Relaxed structures from a DFT study of the aqueous cleavage of the Ge-Si bond of GeH2(SiH3)-SiH3 (a cluster model of SiGe) by HF; 3 further explicit waters

They can include metastable forms and fragments. Learned potentials proposed many of the starting structures.

The reactants' complex (1 F, 1 Ge, 15 H, 3 O and 2 Si atoms, singlet), relaxed in B3LYP-D4 in a continuum of water:
22
pbc="F F F"
Si -0.216 -2.545 -2.179
Ge 0.38 -2.369 0.129
Si 1.975 -0.621 0.476
F 0.136 2.36 2.407
O -1.593 1.285 -0.81
O -1.522 0.711 1.8
O 0.21 3.292 -0.232
H -0.786 -1.252 -2.646
H -1.227 -3.612 -2.4
H 0.985 -2.85 -3
H 0.976 -3.709 0.615
H -0.895 -2.112 0.963
H 3.282 -1.026 -0.104
H 1.53 0.626 -0.194
H 2.165 -0.347 1.924
H -0.549 1.632 2.185
H -0.933 2.018 -0.733
H -1.189 0.637 -1.407
H -1.591 0.804 0.806
H -1.238 -0.203 1.962
H 0.266 3.099 0.726
H -0.169 4.183 -0.287

The products' complex (1 F, 1 Ge, 15 H, 3 O and 2 Si atoms, singlet), relaxed in B3LYP-D4 in a continuum of water:
22
pbc="F F F"
Si -1.681 1.108 -0.025
Ge -0.288 0.229 -1.755
Si -1.204 -3.188 0.481
F -1.158 -1.367 -2.146
O 1.038 2.346 -1.311
O 2.047 2.187 1.205
O 1.76 -0.533 1.579
H -0.948 1.121 1.264
H -2.904 0.278 0.115
H -2.075 2.496 -0.375
H -0.359 0.877 -3.145
H 1.088 -0.349 -1.398
H -0.911 -1.795 0.891
H -2.533 -3.263 -0.169
H -0.149 -3.681 -0.435
H 1.648 -0.862 0.672
H 2.993 2.389 1.265
H 1.425 2.355 -0.397
H 1.978 1.218 1.387
H 0.549 3.179 -1.396
H 0.901 -0.704 1.997
H -1.217 -4.042 1.698
